Relaxed structures from a DFT study of these cases:
- S in place of one Mo atom in the top plane of the stepped Mo(321) surface
- S in place of one Mo atom 0.7 Å below the stepped Mo(321) surface
- S in place of one Mo atom 2.3 Å below the stepped Mo(321) surface
- S in place of one Mo atom 4.0 Å below the stepped Mo(321) surface

They can include metastable forms, forms that only their symmetry keeps from distorting, and reference structures, such as a clean host or a free molecule. Many lattices were held, and may come from another functional. Learned potentials proposed many of the starting structures, and made any amorphous part.

A slab (38 Mo and 1 S atoms), relaxed in rev-vdW-DF2 with the first 12 atoms held:
39
Lattice="8.1806 0 0 -3.6358 6.802 0 0 0 23.6" pbc="T T F"
Mo 0.909 1.943 5.5
Mo 3.636 1.943 5.5
Mo 6.363 1.943 5.5
Mo 0 4.373 6.341
Mo 2.727 4.373 6.341
Mo 5.454 4.373 6.341
Mo 0 0 7.183
Mo 2.727 0 7.183
Mo 5.454 0 7.183
Mo -0.909 2.429 8.025
Mo 1.818 2.429 8.025
Mo 4.545 2.429 8.025
Mo -1.851 4.845 8.81
Mo 0.873 4.848 8.806
Mo 3.603 4.841 8.806
Mo 0.877 0.46 9.679
Mo 3.608 0.471 9.679
Mo 6.333 0.463 9.688
Mo -0.017 2.904 10.506
Mo 2.714 2.906 10.523
Mo 5.443 2.912 10.518
Mo -0.9 5.338 11.392
Mo 1.826 5.347 11.371
Mo 4.561 5.335 11.395
Mo 1.827 0.947 12.222
Mo 4.56 0.964 12.229
Mo 7.286 0.954 12.241
Mo 0.916 3.387 13.005
Mo 3.637 3.391 13.044
Mo 6.363 3.381 13.046
Mo -2.78 5.82 13.932
Mo 2.685 5.789 13.921
Mo -0.031 5.796 13.951
Mo 5.348 1.386 14.638
Mo -0.066 1.48 14.6
Mo 2.637 1.457 14.609
Mo 1.685 3.827 15.317
Mo 4.504 3.811 15.328
S -1.041 3.897 15.405

A slab (38 Mo and 1 S atoms), relaxed in rev-vdW-DF2 with the first 12 atoms held:
39
Lattice="8.1806 0 0 -3.6358 6.802 0 0 0 23.6" pbc="T T F"
Mo 0.909 1.943 5.5
Mo 3.636 1.943 5.5
Mo 6.363 1.943 5.5
Mo 0 4.373 6.341
Mo 2.727 4.373 6.341
Mo 5.454 4.373 6.341
Mo 0 0 7.183
Mo 2.727 0 7.183
Mo 5.454 0 7.183
Mo -0.909 2.429 8.025
Mo 1.818 2.429 8.025
Mo 4.545 2.429 8.025
Mo -1.849 4.848 8.8
Mo 0.877 4.85 8.806
Mo 3.6 4.851 8.815
Mo 0.877 0.468 9.687
Mo 3.615 0.462 9.682
Mo 6.345 0.477 9.686
Mo -0.018 2.907 10.52
Mo 2.716 2.92 10.503
Mo 5.442 2.903 10.511
Mo -0.909 5.348 11.372
Mo 1.821 5.335 11.41
Mo 4.546 5.351 11.378
Mo 1.84 0.985 12.2
Mo 4.56 0.963 12.207
Mo 7.296 0.96 12.296
Mo -1.816 3.414 12.988
Mo 0.901 3.369 13.026
Mo 3.637 3.391 13.027
Mo -2.749 5.835 13.909
Mo -0.096 5.806 13.947
Mo 2.616 5.709 13.95
Mo 2.674 1.428 14.608
Mo 5.299 1.492 14.62
S 7.681 0.81 14.836
Mo -0.97 3.757 15.267
Mo 1.785 3.769 15.338
Mo 4.529 3.801 15.368

A slab (38 Mo and 1 S atoms), relaxed in rev-vdW-DF2 with the first 12 atoms held:
39
Lattice="8.1806 0 0 -3.6358 6.802 0 0 0 23.6" pbc="T T F"
Mo 0.909 1.943 5.5
Mo 3.636 1.943 5.5
Mo 6.363 1.943 5.5
Mo 0 4.373 6.341
Mo 2.727 4.373 6.341
Mo 5.454 4.373 6.341
Mo 0 0 7.183
Mo 2.727 0 7.183
Mo 5.454 0 7.183
Mo -0.909 2.429 8.025
Mo 1.818 2.429 8.025
Mo 4.545 2.429 8.025
Mo -1.849 4.847 8.798
Mo 0.874 4.847 8.812
Mo 3.599 4.852 8.813
Mo 0.886 0.465 9.675
Mo 3.609 0.466 9.687
Mo 6.345 0.477 9.692
Mo -0.016 2.906 10.522
Mo 2.715 2.907 10.508
Mo 5.437 2.916 10.514
Mo 1.813 5.336 11.38
Mo 4.558 5.342 11.368
Mo -0.91 5.353 11.387
Mo 7.287 0.934 12.247
Mo 1.807 0.979 12.241
Mo 4.545 0.972 12.233
Mo 0.915 3.408 13.014
Mo 3.638 3.395 13.042
Mo 6.365 3.362 13.027
Mo 2.702 5.867 13.84
Mo -2.768 5.806 13.909
Mo -0.09 5.795 13.952
Mo 2.614 1.435 14.641
Mo 5.351 1.411 14.61
Mo -0.964 3.717 15.309
Mo 1.838 3.878 15.319
Mo 4.496 3.868 15.359
S 0.587 1.925 16.076

A slab (38 Mo and 1 S atoms), relaxed in rev-vdW-DF2 with the first 12 atoms held:
39
Lattice="8.1806 0 0 -3.6358 6.802 0 0 0 23.6" pbc="T T F"
Mo 0.909 1.943 5.5
Mo 3.636 1.943 5.5
Mo 6.363 1.943 5.5
Mo 0 4.373 6.341
Mo 2.727 4.373 6.341
Mo 5.454 4.373 6.341
Mo 0 0 7.183
Mo 2.727 0 7.183
Mo 5.454 0 7.183
Mo -0.909 2.429 8.025
Mo 1.818 2.429 8.025
Mo 4.545 2.429 8.025
Mo -1.852 4.848 8.813
Mo 3.604 4.841 8.808
Mo 0.878 4.855 8.802
Mo 0.887 0.457 9.677
Mo 3.614 0.487 9.671
Mo 6.337 0.469 9.693
Mo 0.05 2.898 10.478
Mo 2.727 2.905 10.52
Mo 5.432 2.918 10.55
Mo -0.9 5.368 11.374
Mo 1.828 5.352 11.367
Mo 4.505 5.363 11.396
Mo 1.817 0.935 12.228
Mo 4.518 0.936 12.267
Mo 7.256 0.974 12.268
S -1.52 3.364 12.527
Mo 0.956 3.372 13.032
Mo 3.665 3.381 13.082
Mo -2.81 5.805 13.931
Mo 2.684 5.791 13.931
Mo -0.027 5.826 13.977
Mo -0.033 1.279 14.716
Mo 5.28 1.333 14.672
Mo 2.602 1.413 14.684
Mo -1.262 3.62 14.786
Mo 1.72 3.766 15.372
Mo 4.307 3.794 15.45

A slab (38 Mo and 1 S atoms), relaxed in rev-vdW-DF2 with the first 12 atoms held:
39
Lattice="8.1806 0 0 -3.6358 6.802 0 0 0 23.6" pbc="T T F"
Mo 0.909 1.943 5.5
Mo 3.636 1.943 5.5
Mo 6.363 1.943 5.5
Mo 0 4.373 6.341
Mo 2.727 4.373 6.341
Mo 5.454 4.373 6.341
Mo 0 0 7.183
Mo 2.727 0 7.183
Mo 5.454 0 7.183
Mo -0.909 2.429 8.025
Mo 1.818 2.429 8.025
Mo 4.545 2.429 8.025
Mo -1.845 4.847 8.816
Mo 0.884 4.85 8.794
Mo 3.608 4.839 8.802
Mo 0.874 0.461 9.672
Mo 3.603 0.458 9.691
Mo 6.335 0.466 9.685
Mo 0.028 2.93 10.502
Mo 2.725 2.906 10.507
Mo 5.454 2.92 10.565
Mo -0.909 5.349 11.359
Mo 1.822 5.345 11.358
Mo 4.541 5.353 11.372
Mo 1.808 0.944 12.215
Mo 4.502 0.925 12.231
Mo 7.282 0.968 12.218
S 6.178 3.009 12.887
Mo 0.909 3.365 13.009
Mo 3.599 3.406 13.069
Mo -2.818 5.829 13.913
Mo 2.679 5.818 13.906
Mo -0.006 5.859 13.899
Mo 5.333 1.448 14.596
Mo 0.017 1.338 14.682
Mo 2.611 1.438 14.675
Mo -1.122 3.79 14.899
Mo 1.743 3.833 15.382
Mo 4.308 3.856 15.427

A slab (38 Mo and 1 S atoms), relaxed in rev-vdW-DF2 with the first 12 atoms held:
39
Lattice="8.1806 0 0 -3.6358 6.802 0 0 0 23.6" pbc="T T F"
Mo 0.909 1.943 5.5
Mo 3.636 1.943 5.5
Mo 6.363 1.943 5.5
Mo 0 4.373 6.341
Mo 2.727 4.373 6.341
Mo 5.454 4.373 6.341
Mo 0 0 7.183
Mo 2.727 0 7.183
Mo 5.454 0 7.183
Mo -0.909 2.429 8.025
Mo 1.818 2.429 8.025
Mo 4.545 2.429 8.025
Mo -1.838 4.847 8.752
Mo 0.877 4.847 8.811
Mo 3.593 4.84 8.802
Mo 0.881 0.429 9.703
Mo 3.608 0.476 9.669
Mo 6.298 0.482 9.664
Mo -0.035 2.894 10.507
Mo 2.689 2.906 10.505
Mo 5.428 2.972 10.531
Mo -0.883 5.335 11.367
Mo 1.812 5.345 11.36
S 4.793 5.406 11.377
Mo 7.288 0.923 12.204
Mo 1.846 0.988 12.214
Mo 4.562 0.963 12.212
Mo 0.914 3.404 13.036
Mo 3.632 3.389 13.025
Mo 6.397 3.319 13.067
Mo -2.762 5.8 13.789
Mo -0.045 5.806 13.918
Mo 2.642 5.816 13.922
Mo -0.072 1.404 14.606
Mo 5.358 1.406 14.646
Mo 2.663 1.453 14.615
Mo 4.513 3.87 15.315
Mo -0.966 3.841 15.371
Mo 1.755 3.83 15.368

A slab (38 Mo and 1 S atoms), relaxed in rev-vdW-DF2 with the first 12 atoms held:
39
Lattice="8.1806 0 0 -3.6358 6.802 0 0 0 23.6" pbc="T T F"
Mo 0.909 1.943 5.5
Mo 3.636 1.943 5.5
Mo 6.363 1.943 5.5
Mo 0 4.373 6.341
Mo 2.727 4.373 6.341
Mo 5.454 4.373 6.341
Mo 0 0 7.183
Mo 2.727 0 7.183
Mo 5.454 0 7.183
Mo -0.909 2.429 8.025
Mo 1.818 2.429 8.025
Mo 4.545 2.429 8.025
Mo -1.84 4.843 8.757
Mo 0.877 4.846 8.811
Mo 3.594 4.84 8.801
Mo 0.88 0.433 9.7
Mo 3.607 0.473 9.669
Mo 6.295 0.483 9.66
Mo -0.034 2.893 10.508
Mo 2.695 2.907 10.506
Mo 5.431 2.962 10.53
Mo -0.886 5.333 11.368
Mo 1.814 5.343 11.362
S 4.778 5.456 11.401
Mo 7.292 0.913 12.205
Mo 1.849 0.986 12.216
Mo 4.563 0.96 12.213
Mo 0.913 3.401 13.037
Mo 3.632 3.386 13.031
Mo 6.395 3.322 13.064
Mo -2.759 5.799 13.801
Mo -0.044 5.804 13.918
Mo 2.644 5.808 13.928
Mo -0.072 1.404 14.606
Mo 5.361 1.403 14.645
Mo 2.665 1.452 14.617
Mo 4.52 3.86 15.322
Mo -0.972 3.84 15.371
Mo 1.753 3.828 15.371
